Relaxed point defects in BSe3W (P-3m1)

Each is one defect in a periodic cell, named by the atoms that it adds and removes. Nearby atoms may have rearranged, and its site needn't be the most stable one. Unless it was free, the lattice is the bulk crystal's, which may come from another functional.

W in place of one B atom (B17Se54W19, charge -1), loosely relaxed in r2SCAN+rVV10:
90
Lattice="9.8509 0 0 4.9254 8.5311 0 0 0 20.2039" pbc="T T T"
W 4.892 6.727 0.338
B 12.902 5.903 0.673
B 8.229 2.888 0.764
B 11.503 2.878 0.763
B 9.9 5.736 0.784
B 3.263 0 0.923
B 6.541 0.031 0.862
B 4.932 2.936 0.882
B 6.642 5.637 0.922
Se 9.867 1.764 1.371
Se 11.547 4.761 1.636
Se 6.574 1.934 1.702
Se 3.28 1.958 1.741
Se 8.324 4.743 1.66
Se 9.85 7.62 1.748
Se 12.932 7.614 1.923
Se 5.168 4.67 2.022
Se 6.706 7.595 1.979
Se 1.65 0.941 5.135
Se 4.936 0.94 5.138
Se 8.218 0.939 5.136
Se 3.292 3.784 5.138
Se 6.584 3.779 5.149
Se 9.863 3.778 5.134
Se 4.934 6.633 5.132
Se 8.221 6.623 5.142
Se 11.494 6.621 5.142
W 3.286 1.882 6.807
W 6.575 1.881 6.812
W 9.856 1.88 6.809
W 4.927 4.727 6.804
W 8.218 4.724 6.813
W 11.494 4.722 6.811
W 6.569 7.568 6.804
W 9.852 7.57 6.812
W 13.134 7.568 6.804
Se 1.653 0.934 8.474
Se 4.933 0.942 8.475
Se 8.219 0.933 8.474
Se 3.294 3.783 8.476
Se 6.573 3.783 8.475
Se 9.861 3.778 8.479
Se 4.934 6.627 8.469
Se 8.217 6.625 8.478
Se 11.502 6.624 8.476
Se 3.282 1.873 11.737
Se 6.568 1.873 11.739
Se 9.849 1.875 11.739
Se 4.925 4.714 11.735
Se 8.21 4.717 11.74
Se 11.49 4.718 11.741
Se 6.564 7.562 11.734
Se 9.85 7.564 11.736
Se 13.134 7.561 11.736
W 1.645 0.931 13.407
W 4.929 0.932 13.409
W 8.215 0.928 13.409
W 3.287 3.772 13.407
W 6.573 3.772 13.408
W 9.853 3.772 13.412
W 4.93 6.616 13.405
W 8.212 6.62 13.405
W 11.494 6.62 13.408
Se 3.276 1.871 15.08
Se 6.568 1.87 15.08
Se 9.849 1.87 15.085
Se 4.925 4.713 15.067
Se 8.208 4.721 15.079
Se 11.491 4.719 15.076
Se 6.566 7.563 15.075
Se 9.844 7.564 15.074
Se 13.134 7.56 15.078
Se 4.936 6.535 18.092
Se 11.439 6.724 18.339
Se 3.275 3.795 18.377
Se 6.547 3.773 18.395
Se 9.844 3.822 18.405
Se 4.875 0.988 18.52
Se 8.178 6.663 18.492
Se 1.548 0.938 18.621
Se 8.253 0.949 18.595
B 13.124 5.754 19.122
B 1.671 2.881 19.298
B 8.163 2.887 19.301
B 6.511 5.65 19.272
B 9.86 5.726 19.305
B 6.548 0.037 19.387
B 4.902 2.915 19.392
B 3.238 0.023 19.45
B 9.815 0.367 19.944

W in place of one Se atom (B18Se53W19, charge +2), relaxed in r2SCAN+rVV10:
90
Lattice="9.8509 0 0 4.9254 8.5311 0 0 0 20.2039" pbc="T T T"
B 0.005 0.005 0.87
B 3.288 0.004 0.871
B 6.572 0.005 0.876
B 1.646 2.848 0.872
B 4.931 2.848 0.871
B 8.215 2.849 0.873
B 3.289 5.692 0.876
B 6.574 5.692 0.873
B 9.856 5.692 0.876
Se 3.291 1.902 1.779
Se 6.574 1.902 1.783
Se 9.857 1.901 1.779
Se 4.933 4.745 1.783
Se 8.218 4.747 1.783
Se 11.498 4.746 1.782
Se 6.573 7.588 1.778
Se 9.857 7.588 1.782
Se 13.141 7.589 1.781
Se 1.643 0.949 5.094
Se 4.94 0.93 5.204
Se 8.214 0.935 5.219
Se 3.275 3.815 5.202
Se 6.577 3.799 5.212
Se 9.86 3.806 5.209
Se 4.916 6.645 5.218
Se 8.227 6.637 5.21
Se 11.5 6.641 5.174
W 3.211 1.855 6.863
W 6.565 1.899 6.873
W 9.927 1.86 6.885
W 4.927 4.733 6.875
W 8.203 4.735 6.883
W 11.487 4.776 6.86
W 9.879 7.56 6.862
W 13.106 7.566 6.872
W 6.573 7.662 6.886
Se 4.91 0.929 8.534
Se 8.227 0.938 8.542
Se 3.255 3.787 8.534
Se 9.887 3.788 8.547
Se 4.925 6.657 8.543
Se 8.222 6.667 8.548
W 1.674 0.967 8.593
Se 6.57 3.793 8.55
Se 11.498 6.64 8.556
Se 3.256 1.88 11.657
Se 6.562 1.889 11.662
Se 9.864 1.881 11.657
Se 4.916 4.737 11.662
Se 8.205 4.736 11.665
Se 11.485 4.739 11.664
Se 6.562 7.6 11.657
Se 9.847 7.577 11.664
Se 13.125 7.578 11.663
W 1.641 0.947 13.344
W 4.923 0.945 13.32
W 8.211 0.945 13.321
W 3.279 3.792 13.32
W 6.564 3.791 13.322
W 9.855 3.791 13.325
W 4.923 6.639 13.321
W 8.211 6.64 13.324
W 11.492 6.636 13.328
Se 3.282 1.895 14.996
Se 6.561 1.889 14.989
Se 9.839 1.893 14.997
Se 4.917 4.736 14.99
Se 8.201 4.734 14.991
Se 11.488 4.732 14.998
Se 6.56 7.571 14.998
Se 9.844 7.582 14.997
Se 13.129 7.579 14.995
Se 1.634 0.942 18.485
Se 4.919 0.942 18.484
Se 8.201 0.943 18.486
Se 3.277 3.786 18.485
Se 6.561 3.786 18.48
Se 9.844 3.788 18.485
Se 4.919 6.628 18.486
Se 8.203 6.629 18.485
Se 11.487 6.631 18.488
B 4.922 2.84 19.392
B 8.202 2.842 19.393
B 11.487 2.841 19.392
B 6.563 5.68 19.393
B 9.847 5.684 19.393
B 13.13 5.682 19.395
B 8.205 8.526 19.392
B 11.487 8.528 19.395
B 14.769 8.526 19.392

W in place of one Se atom (B18Se53W19, charge -2), loosely relaxed in r2SCAN+rVV10:
90
Lattice="9.8509 0 0 4.9254 8.5311 0 0 0 20.2039" pbc="T T T"
B 3.266 0.025 0.942
B 4.918 2.815 0.931
B 6.544 5.681 0.948
B 9.854 5.674 0.947
B 13.107 5.707 0.933
B 11.447 8.514 0.937
B 9.759 0.114 0.963
B 8.267 2.719 0.962
B 11.36 2.789 1.062
Se 3.314 1.901 1.847
Se 6.523 1.873 1.83
Se 4.914 4.74 1.825
Se 8.23 4.697 1.837
Se 11.506 4.778 1.848
Se 6.536 7.638 1.832
Se 9.815 7.573 1.824
Se 13.087 7.572 1.83
W 9.848 1.903 2.15
Se 4.945 0.948 5.043
Se 1.636 0.969 5.025
Se 8.282 0.986 4.977
Se 6.58 3.79 5.041
Se 9.871 3.767 5.015
Se 4.931 6.643 5.041
Se 11.509 6.643 5.048
Se 3.308 3.803 5.05
Se 8.228 6.641 5.05
W 3.296 1.896 6.712
W 6.6 1.879 6.702
W 9.865 1.907 6.73
W 8.231 4.721 6.702
W 11.502 4.733 6.713
W 4.943 4.75 6.714
W 6.566 7.593 6.704
W 9.868 7.591 6.715
W 13.149 7.613 6.706
Se 1.663 0.944 8.392
Se 4.946 0.959 8.38
Se 8.234 0.961 8.4
Se 3.309 3.797 8.378
Se 6.588 3.786 8.374
Se 9.866 3.805 8.394
Se 4.937 6.65 8.381
Se 8.219 6.633 8.365
Se 11.517 6.642 8.376
Se 3.293 1.899 11.709
Se 6.568 1.902 11.71
Se 9.849 1.896 11.698
Se 4.932 4.742 11.71
Se 8.219 4.741 11.712
Se 11.492 4.747 11.711
Se 6.571 7.595 11.712
Se 9.852 7.581 11.706
Se 13.143 7.587 11.708
W 4.935 0.942 13.382
W 1.64 0.97 13.381
W 8.223 0.958 13.38
W 3.296 3.8 13.378
W 6.577 3.804 13.382
W 9.86 3.78 13.382
W 4.937 6.641 13.38
W 8.222 6.644 13.383
W 11.497 6.652 13.381
Se 6.568 1.9 15.05
Se 11.496 4.743 15.045
Se 6.571 7.596 15.048
Se 13.143 7.586 15.05
Se 3.289 1.9 15.05
Se 9.847 1.895 15.064
Se 4.927 4.742 15.051
Se 8.218 4.74 15.052
Se 9.852 7.583 15.056
Se 4.888 0.938 18.536
Se 8.163 0.926 18.529
Se 11.46 6.615 18.546
Se 1.597 0.95 18.577
Se 3.23 3.77 18.581
Se 6.541 3.782 18.56
Se 9.821 3.766 18.578
Se 4.901 6.627 18.558
Se 8.182 6.626 18.57
B 3.249 0.005 19.469
B 9.802 0.011 19.483
B 4.896 2.84 19.457
B 8.189 2.804 19.483
B 6.544 5.679 19.477
B 9.83 5.666 19.474
B 13.115 5.675 19.46
B 11.453 8.516 19.458
B 11.427 2.816 19.562

W in place of one Se atom (B18Se53W19, charge -4), loosely relaxed in r2SCAN+rVV10:
90
Lattice="9.8509 0 0 4.9254 8.5311 0 0 0 20.2039" pbc="T T T"
B 3.28 0.027 0.967
B 9.811 0.122 1.036
B 4.921 2.806 0.965
B 8.302 2.761 1.036
B 6.558 5.693 0.976
B 9.86 5.688 0.964
B 13.096 5.712 0.962
B 11.461 8.523 0.964
B 11.337 2.774 1.093
Se 4.912 4.742 1.844
Se 8.228 4.722 1.847
Se 6.553 7.625 1.849
Se 9.829 7.581 1.847
Se 3.303 1.902 1.875
Se 6.539 1.88 1.868
Se 11.494 4.769 1.868
Se 13.099 7.578 1.866
W 9.841 1.898 2.219
Se 9.862 3.732 4.946
Se 4.931 0.94 5.016
Se 1.602 0.979 4.955
Se 8.254 0.968 4.967
Se 3.294 3.793 5.027
Se 6.563 3.785 5.003
Se 4.927 6.63 5.012
Se 8.205 6.625 5.041
Se 11.493 6.632 5.015
W 3.266 1.87 6.675
W 6.567 1.898 6.674
W 9.873 1.915 6.689
W 4.944 4.745 6.687
W 8.232 4.67 6.673
W 11.469 4.724 6.678
W 6.535 7.626 6.675
W 9.862 7.582 6.682
W 13.135 7.571 6.679
Se 3.29 3.783 8.343
Se 8.198 6.619 8.323
Se 11.497 6.627 8.349
Se 4.929 0.947 8.35
Se 8.212 0.943 8.355
Se 1.644 0.955 8.38
Se 6.574 3.785 8.36
Se 9.864 3.787 8.382
Se 4.934 6.639 8.356
Se 9.859 1.892 11.638
Se 3.294 1.908 11.688
Se 6.562 1.909 11.693
Se 4.936 4.735 11.665
Se 8.231 4.749 11.696
Se 11.486 4.746 11.684
Se 6.566 7.6 11.693
Se 9.865 7.587 11.678
Se 13.149 7.59 11.704
W 4.936 0.933 13.368
W 1.61 0.986 13.364
W 8.249 0.995 13.367
W 9.87 3.721 13.365
W 3.309 3.822 13.364
W 6.558 3.816 13.367
W 4.947 6.597 13.365
W 11.491 6.645 13.368
W 8.234 6.671 13.366
Se 3.289 1.906 15.037
Se 6.56 1.909 15.039
Se 8.232 4.745 15.029
Se 11.485 4.74 15.039
Se 6.565 7.601 15.034
Se 9.865 7.589 15.05
Se 13.149 7.588 15.026
Se 9.859 1.892 15.091
Se 4.929 4.735 15.068
Se 4.902 0.946 18.561
Se 8.186 0.94 18.594
Se 1.605 0.954 18.618
Se 3.248 3.777 18.604
Se 6.559 3.783 18.604
Se 9.831 3.77 18.613
Se 4.908 6.641 18.603
Se 8.189 6.633 18.588
Se 11.474 6.626 18.561
B 3.263 0.011 19.494
B 4.906 2.844 19.491
B 6.548 5.684 19.507
B 9.841 5.677 19.492
B 13.12 5.68 19.49
B 11.466 8.523 19.488
B 9.824 0.028 19.554
B 8.216 2.817 19.555
B 11.433 2.82 19.603

W in place of one Se atom (B18Se53W19, charge +1, atomic moments summing to 0.9 μB), loosely relaxed in r2SCAN+rVV10:
90
Lattice="9.8509 0 0 4.9254 8.5311 0 0 0 20.2039" pbc="T T T"
B 0.005 0.004 0.866
B 3.289 0.004 0.867
B 6.571 0.004 0.87
B 1.646 2.849 0.867
B 4.931 2.849 0.866
B 8.214 2.849 0.867
B 3.288 5.692 0.87
B 6.573 5.691 0.867
B 9.856 5.692 0.868
Se 3.291 1.902 1.775
Se 6.574 1.902 1.78
Se 9.856 1.901 1.777
Se 4.933 4.745 1.779
Se 8.217 4.746 1.779
Se 11.498 4.745 1.78
Se 6.573 7.588 1.776
Se 9.856 7.588 1.78
Se 13.141 7.589 1.78
Se 1.65 0.955 5.094
Se 4.946 0.939 5.213
Se 8.214 0.939 5.217
Se 3.285 3.812 5.209
Se 6.577 3.801 5.215
Se 9.853 3.806 5.201
Se 4.912 6.644 5.212
Se 8.233 6.631 5.2
Se 11.499 6.636 5.177
W 6.579 7.655 6.85
W 3.19 1.844 6.863
W 6.569 1.9 6.872
W 9.93 1.865 6.861
W 4.927 4.739 6.876
W 8.205 4.738 6.885
W 11.486 4.765 6.865
W 9.877 7.565 6.866
W 13.107 7.57 6.873
Se 4.901 0.929 8.527
Se 8.239 0.942 8.538
Se 3.247 3.776 8.528
Se 9.891 3.771 8.54
Se 4.935 6.671 8.539
Se 8.212 6.683 8.541
Se 6.57 3.795 8.551
Se 11.497 6.635 8.551
W 1.654 0.923 8.668
Se 3.26 1.883 11.667
Se 6.562 1.891 11.668
Se 9.861 1.886 11.667
Se 4.918 4.738 11.667
Se 8.205 4.737 11.67
Se 11.487 4.739 11.67
Se 6.563 7.598 11.667
Se 9.848 7.579 11.668
Se 13.128 7.58 11.665
W 4.924 0.947 13.328
W 8.21 0.947 13.328
W 3.281 3.793 13.329
W 6.565 3.792 13.329
W 9.855 3.794 13.332
W 4.924 6.639 13.328
W 8.212 6.64 13.331
W 11.494 6.638 13.332
W 1.64 0.949 13.352
Se 3.283 1.896 15.005
Se 6.561 1.891 14.997
Se 9.838 1.896 15.006
Se 4.918 4.737 14.997
Se 8.201 4.736 14.998
Se 11.489 4.735 15.003
Se 6.561 7.574 15.005
Se 9.845 7.583 15.002
Se 13.13 7.581 15
Se 1.635 0.942 18.478
Se 4.919 0.942 18.478
Se 8.201 0.942 18.479
Se 3.277 3.787 18.479
Se 6.561 3.786 18.476
Se 9.844 3.787 18.478
Se 4.918 6.629 18.479
Se 8.203 6.63 18.478
Se 11.487 6.631 18.48
B 4.922 2.84 19.389
B 8.203 2.84 19.389
B 11.488 2.84 19.389
B 6.563 5.682 19.389
B 9.846 5.684 19.389
B 13.13 5.683 19.392
B 8.205 8.527 19.389
B 11.487 8.527 19.392
B 14.77 8.526 19.389

W in place of one Se atom (B18Se53W19, charge -1, atomic moments summing to 2.5 μB), loosely relaxed in r2SCAN+rVV10:
90
Lattice="9.8509 0 0 4.9254 8.5311 0 0 0 20.2039" pbc="T T T"
B 3.269 0.001 0.924
B 4.924 2.83 0.913
B 6.562 5.692 0.91
B 9.839 5.686 0.929
B 13.118 5.703 0.914
B 11.481 8.53 0.929
B 9.827 0.059 0.964
B 8.238 2.804 0.965
B 11.463 2.831 0.964
Se 3.293 1.895 1.825
Se 6.552 1.895 1.822
Se 4.918 4.741 1.804
Se 8.191 4.746 1.805
Se 11.492 4.758 1.826
Se 6.556 7.576 1.803
Se 9.837 7.585 1.817
Se 13.122 7.58 1.822
W 9.872 1.921 2.083
Se 1.624 0.954 5.045
Se 8.225 0.954 5.048
Se 9.85 3.772 5.043
Se 4.926 0.941 5.062
Se 3.282 3.794 5.061
Se 6.568 3.791 5.061
Se 4.925 6.634 5.063
Se 8.208 6.635 5.065
Se 11.493 6.636 5.065
W 3.276 1.887 6.726
W 6.563 1.888 6.728
W 9.848 1.891 6.744
W 4.922 4.734 6.732
W 8.208 4.729 6.729
W 11.484 4.733 6.728
W 6.559 7.582 6.731
W 9.847 7.577 6.735
W 13.13 7.579 6.732
Se 1.646 0.946 8.404
Se 4.925 0.949 8.397
Se 8.207 0.946 8.403
Se 3.283 3.79 8.394
Se 6.569 3.79 8.396
Se 9.852 3.792 8.404
Se 4.926 6.635 8.401
Se 8.207 6.631 8.397
Se 11.494 6.631 8.4
Se 3.287 1.899 11.72
Se 6.569 1.899 11.721
Se 9.856 1.897 11.723
Se 4.928 4.74 11.721
Se 8.212 4.741 11.724
Se 11.492 4.741 11.723
Se 6.571 7.588 11.723
Se 9.852 7.582 11.722
Se 13.139 7.587 11.723
W 1.651 0.956 13.391
W 4.933 0.955 13.389
W 8.218 0.956 13.391
W 3.291 3.799 13.389
W 6.575 3.798 13.391
W 9.858 3.797 13.392
W 4.935 6.642 13.39
W 8.216 6.642 13.391
W 11.502 6.643 13.389
Se 3.287 1.899 15.059
Se 6.568 1.898 15.06
Se 9.855 1.898 15.062
Se 4.928 4.74 15.059
Se 8.213 4.742 15.062
Se 11.495 4.742 15.06
Se 6.571 7.587 15.061
Se 9.854 7.585 15.058
Se 13.139 7.585 15.059
Se 1.616 0.947 18.548
Se 4.905 0.94 18.53
Se 8.188 0.939 18.541
Se 3.265 3.787 18.518
Se 6.554 3.785 18.528
Se 4.908 6.633 18.529
Se 8.192 6.628 18.54
Se 11.47 6.628 18.537
Se 9.833 3.778 18.557
B 4.91 2.845 19.434
B 6.545 5.679 19.441
B 13.124 5.68 19.438
B 8.186 8.53 19.449
B 9.828 0.009 19.482
B 8.2 2.826 19.482
B 11.476 2.837 19.479
B 9.834 5.677 19.454
B 11.475 8.527 19.451

B in place of one W atom (B19Se54W17, charge +1), loosely relaxed in r2SCAN+rVV10:
90
Lattice="9.8509 0 0 4.9254 8.5311 0 0 0 20.2039" pbc="T T T"
B 0.01 0.009 0.836
B 3.294 0.006 0.839
B 6.578 0.006 0.834
B 4.938 2.848 0.845
B 8.222 2.848 0.836
B 3.291 5.696 0.843
B 6.576 5.693 0.83
B 9.859 5.692 0.838
B 1.65 2.849 0.854
Se 6.585 1.899 1.749
Se 4.937 4.748 1.745
Se 8.217 4.746 1.739
Se 6.578 7.589 1.738
Se 9.864 7.59 1.741
Se 13.145 7.597 1.747
Se 3.299 1.899 1.755
Se 9.858 1.9 1.753
Se 11.5 4.751 1.753
Se 1.752 0.857 5.039
Se 3.274 3.792 5.042
Se 9.828 3.936 5.036
Se 8.264 6.669 4.971
Se 5.074 0.951 5.095
Se 6.605 3.752 5.094
Se 4.906 6.681 5.094
Se 11.566 6.762 5.093
Se 8.756 1.263 5.771
W 3.322 1.831 6.648
W 11.454 4.803 6.647
W 4.932 4.74 6.733
W 8.125 4.873 6.709
W 6.64 7.438 6.709
W 9.847 7.584 6.752
W 6.536 1.944 6.877
W 13.161 7.528 6.877
B 9.605 1.752 7.667
Se 1.544 0.918 8.288
Se 3.206 3.75 8.299
Se 9.78 3.719 8.288
Se 4.85 0.937 8.448
Se 11.443 6.574 8.446
Se 6.548 3.834 8.453
Se 4.951 6.592 8.454
Se 8.229 6.647 8.487
Se 8.097 0.874 8.698
Se 3.269 1.892 11.719
Se 6.548 1.898 11.73
Se 9.84 1.892 11.722
Se 4.911 4.732 11.725
Se 8.201 4.737 11.725
Se 11.483 4.735 11.721
Se 6.556 7.579 11.723
Se 9.845 7.58 11.727
Se 13.126 7.571 11.734
W 1.637 0.947 13.39
W 8.203 0.949 13.39
W 4.916 0.951 13.394
W 3.277 3.79 13.392
W 6.563 3.795 13.395
W 9.847 3.792 13.39
W 4.924 6.633 13.395
W 8.205 6.637 13.391
W 11.489 6.631 13.396
Se 3.268 1.892 15.062
Se 6.556 1.891 15.061
Se 9.838 1.891 15.056
Se 4.914 4.734 15.063
Se 8.202 4.736 15.059
Se 11.481 4.733 15.062
Se 6.559 7.58 15.06
Se 9.84 7.578 15.059
Se 13.126 7.579 15.061
Se 8.205 6.631 18.45
Se 1.639 0.946 18.458
Se 4.922 0.946 18.452
Se 8.206 0.942 18.45
Se 3.281 3.787 18.462
Se 6.563 3.785 18.451
Se 9.85 3.784 18.457
Se 4.919 6.631 18.451
Se 11.488 6.629 18.45
B 1.643 2.841 19.373
B 4.925 2.838 19.367
B 8.206 2.839 19.359
B 6.563 5.683 19.353
B 9.848 5.683 19.359
B 13.13 5.686 19.365
B 4.923 8.527 19.359
B 8.209 8.528 19.36
B 11.49 8.527 19.357

B in place of one W atom (B19Se54W17, charge -1), loosely relaxed in r2SCAN+rVV10:
90
Lattice="9.8509 0 0 4.9254 8.5311 0 0 0 20.2039" pbc="T T T"
B 0.014 0.009 0.84
B 3.296 0.006 0.847
B 6.58 0.006 0.841
B 8.224 2.85 0.842
B 6.578 5.693 0.838
B 9.862 5.693 0.846
B 4.94 2.847 0.853
B 1.654 2.85 0.86
B 3.295 5.695 0.851
Se 3.3 1.898 1.768
Se 6.59 1.9 1.759
Se 9.861 1.9 1.763
Se 4.94 4.747 1.76
Se 8.219 4.747 1.754
Se 11.503 4.753 1.766
Se 6.579 7.589 1.752
Se 9.866 7.59 1.756
Se 13.15 7.599 1.756
Se 8.234 6.652 5.047
Se 1.735 0.857 5.06
Se 5.086 0.954 5.086
Se 3.225 3.762 5.052
Se 6.557 3.768 5.089
Se 9.818 3.924 5.056
Se 4.898 6.631 5.086
Se 11.579 6.773 5.087
Se 8.839 1.311 5.826
W 3.328 1.792 6.666
W 4.872 4.707 6.735
W 8.111 4.786 6.739
W 11.422 4.826 6.664
W 6.555 7.471 6.738
W 9.879 7.6 6.748
W 6.571 1.956 6.856
W 13.193 7.55 6.856
B 9.655 1.781 7.676
Se 1.548 0.91 8.313
Se 3.163 3.725 8.308
Se 9.779 3.733 8.313
Se 8.219 6.644 8.43
Se 11.471 6.61 8.447
Se 4.894 0.942 8.451
Se 6.503 3.838 8.453
Se 4.929 6.552 8.457
Se 8.139 0.901 8.694
Se 3.267 1.892 11.7
Se 6.55 1.898 11.708
Se 9.84 1.894 11.703
Se 4.909 4.732 11.702
Se 8.199 4.738 11.703
Se 11.478 4.736 11.7
Se 6.555 7.579 11.701
Se 9.841 7.579 11.705
Se 13.126 7.575 11.707
W 1.634 0.947 13.373
W 8.201 0.95 13.37
W 4.916 0.95 13.374
W 3.275 3.79 13.374
W 6.56 3.795 13.375
W 9.845 3.793 13.373
W 4.92 6.632 13.374
W 8.203 6.637 13.373
W 11.487 6.634 13.374
Se 3.268 1.891 15.045
Se 6.554 1.892 15.043
Se 9.836 1.891 15.04
Se 4.912 4.734 15.045
Se 8.199 4.736 15.04
Se 11.482 4.735 15.043
Se 6.555 7.578 15.041
Se 9.84 7.581 15.041
Se 13.125 7.581 15.038
Se 1.644 0.947 18.461
Se 4.926 0.946 18.456
Se 8.21 0.944 18.453
Se 3.285 3.787 18.468
Se 6.567 3.786 18.454
Se 9.855 3.786 18.461
Se 4.924 6.632 18.455
Se 8.21 6.632 18.456
Se 11.494 6.63 18.457
B 1.645 2.842 19.384
B 4.93 2.839 19.378
B 8.212 2.841 19.369
B 3.286 5.687 19.376
B 6.568 5.683 19.366
B 9.853 5.685 19.372
B 4.928 8.529 19.368
B 8.212 8.529 19.373
B 11.495 8.529 19.368

B in place of one W atom (B19Se54W17, charge -3), loosely relaxed in r2SCAN+rVV10:
90
Lattice="9.8509 0 0 4.9254 8.5311 0 0 0 20.2039" pbc="T T T"
B 0.029 0.008 0.903
B 3.306 0.004 0.915
B 6.592 0.004 0.904
B 1.667 2.849 0.922
B 4.953 2.846 0.911
B 8.241 2.85 0.902
B 3.308 5.696 0.91
B 6.589 5.691 0.891
B 9.874 5.69 0.914
Se 3.316 1.901 1.835
Se 6.604 1.9 1.819
Se 9.875 1.9 1.831
Se 4.954 4.748 1.817
Se 8.229 4.747 1.821
Se 11.52 4.751 1.834
Se 6.591 7.583 1.823
Se 9.879 7.59 1.823
Se 13.165 7.599 1.821
Se 1.734 0.885 5
Se 9.84 3.909 5.006
Se 8.249 6.667 5.036
Se 5.038 0.953 5.05
Se 3.257 3.788 5.056
Se 6.562 3.766 5.096
Se 4.892 6.645 5.096
Se 11.547 6.75 5.057
Se 8.686 1.226 5.726
W 3.338 1.852 6.67
W 4.897 4.727 6.737
W 8.157 4.805 6.692
W 11.472 4.82 6.67
W 6.589 7.505 6.692
W 9.859 7.6 6.743
W 6.491 1.916 6.857
W 13.114 7.518 6.86
B 9.577 1.743 7.559
Se 1.511 0.954 8.222
Se 9.791 3.683 8.233
Se 3.213 3.761 8.341
Se 6.548 3.844 8.422
Se 4.955 6.594 8.426
Se 8.209 6.641 8.407
Se 4.853 0.937 8.474
Se 11.439 6.588 8.467
Se 8.105 0.891 8.652
Se 3.264 1.897 11.637
Se 6.544 1.9 11.644
Se 9.831 1.893 11.647
Se 4.905 4.737 11.633
Se 8.19 4.738 11.641
Se 11.473 4.734 11.64
Se 6.549 7.582 11.638
Se 9.834 7.585 11.646
Se 13.118 7.573 11.642
W 1.634 0.947 13.318
W 8.19 0.943 13.316
W 4.907 0.959 13.319
W 3.268 3.79 13.317
W 6.551 3.795 13.318
W 9.836 3.797 13.321
W 4.912 6.635 13.316
W 8.195 6.635 13.318
W 11.482 6.629 13.319
Se 3.264 1.896 14.993
Se 6.55 1.894 14.991
Se 9.828 1.888 14.986
Se 4.905 4.738 14.989
Se 8.186 4.736 14.989
Se 11.476 4.732 14.993
Se 6.548 7.578 14.987
Se 9.831 7.584 14.988
Se 13.116 7.578 14.99
Se 1.658 0.947 18.515
Se 4.937 0.941 18.517
Se 8.223 0.942 18.511
Se 3.298 3.786 18.526
Se 6.582 3.781 18.504
Se 9.869 3.786 18.515
Se 4.935 6.634 18.504
Se 8.223 6.631 18.515
Se 11.504 6.629 18.517
B 1.658 2.84 19.447
B 4.945 2.838 19.437
B 8.226 2.841 19.43
B 3.299 5.689 19.437
B 6.58 5.682 19.421
B 9.865 5.681 19.44
B 4.943 8.528 19.431
B 8.222 8.528 19.441
B 11.509 8.528 19.432

B in place of one W atom (B19Se54W17, charge -2, atomic moments summing to 0.8 μB), relaxed in r2SCAN+rVV10:
90
Lattice="9.8509 0 0 4.9254 8.5311 0 0 0 20.2039" pbc="T T T"
B 0.028 0.009 0.891
B 3.307 0.005 0.9
B 6.592 0.004 0.891
B 4.953 2.847 0.898
B 1.667 2.85 0.91
B 8.239 2.85 0.89
B 3.307 5.696 0.899
B 6.589 5.693 0.882
B 9.875 5.692 0.899
Se 3.315 1.901 1.819
Se 6.604 1.9 1.805
Se 9.874 1.901 1.816
Se 4.953 4.748 1.804
Se 8.229 4.748 1.804
Se 11.519 4.752 1.82
Se 6.591 7.586 1.807
Se 9.878 7.59 1.809
Se 13.164 7.599 1.807
Se 1.736 0.879 5.028
Se 9.835 3.921 5.026
Se 8.243 6.661 5.041
Se 5.061 0.948 5.061
Se 3.236 3.773 5.064
Se 6.555 3.765 5.098
Se 4.891 6.637 5.095
Se 11.557 6.764 5.068
Se 8.728 1.25 5.745
W 3.343 1.812 6.67
W 4.887 4.719 6.739
W 8.135 4.798 6.712
W 11.441 4.837 6.67
W 6.571 7.494 6.713
W 9.865 7.601 6.749
W 6.521 1.929 6.859
W 13.145 7.531 6.861
B 9.599 1.758 7.589
Se 1.52 0.939 8.255
Se 3.188 3.744 8.322
Se 9.778 3.701 8.264
Se 6.527 3.841 8.436
Se 4.944 6.577 8.441
Se 8.208 6.642 8.418
Se 4.867 0.936 8.474
Se 11.448 6.601 8.469
Se 8.122 0.899 8.666
Se 8.191 4.734 11.648
Se 11.47 4.732 11.65
Se 6.549 7.582 11.646
Se 9.832 7.581 11.65
Se 3.261 1.895 11.65
Se 6.542 1.897 11.657
Se 9.834 1.894 11.65
Se 4.903 4.734 11.65
Se 13.116 7.574 11.653
W 1.627 0.947 13.324
W 4.908 0.948 13.325
W 8.195 0.949 13.321
W 3.268 3.793 13.325
W 6.552 3.793 13.326
W 9.834 3.791 13.326
W 4.912 6.635 13.323
W 8.195 6.635 13.322
W 11.476 6.634 13.325
Se 3.263 1.893 14.994
Se 6.548 1.891 14.993
Se 9.831 1.89 14.994
Se 4.905 4.737 14.994
Se 8.187 4.735 14.994
Se 11.473 4.733 14.995
Se 6.548 7.578 14.991
Se 9.828 7.581 14.993
Se 13.114 7.578 14.991
Se 1.658 0.948 18.507
Se 4.938 0.943 18.504
Se 8.223 0.944 18.5
Se 3.298 3.787 18.514
Se 6.582 3.785 18.495
Se 9.868 3.788 18.505
Se 4.936 6.634 18.496
Se 8.223 6.633 18.504
Se 11.505 6.63 18.505
B 1.658 2.842 19.435
B 4.945 2.839 19.424
B 8.226 2.842 19.417
B 3.299 5.688 19.424
B 6.58 5.684 19.411
B 9.865 5.683 19.425
B 4.943 8.529 19.419
B 8.224 8.529 19.426
B 11.509 8.528 19.419
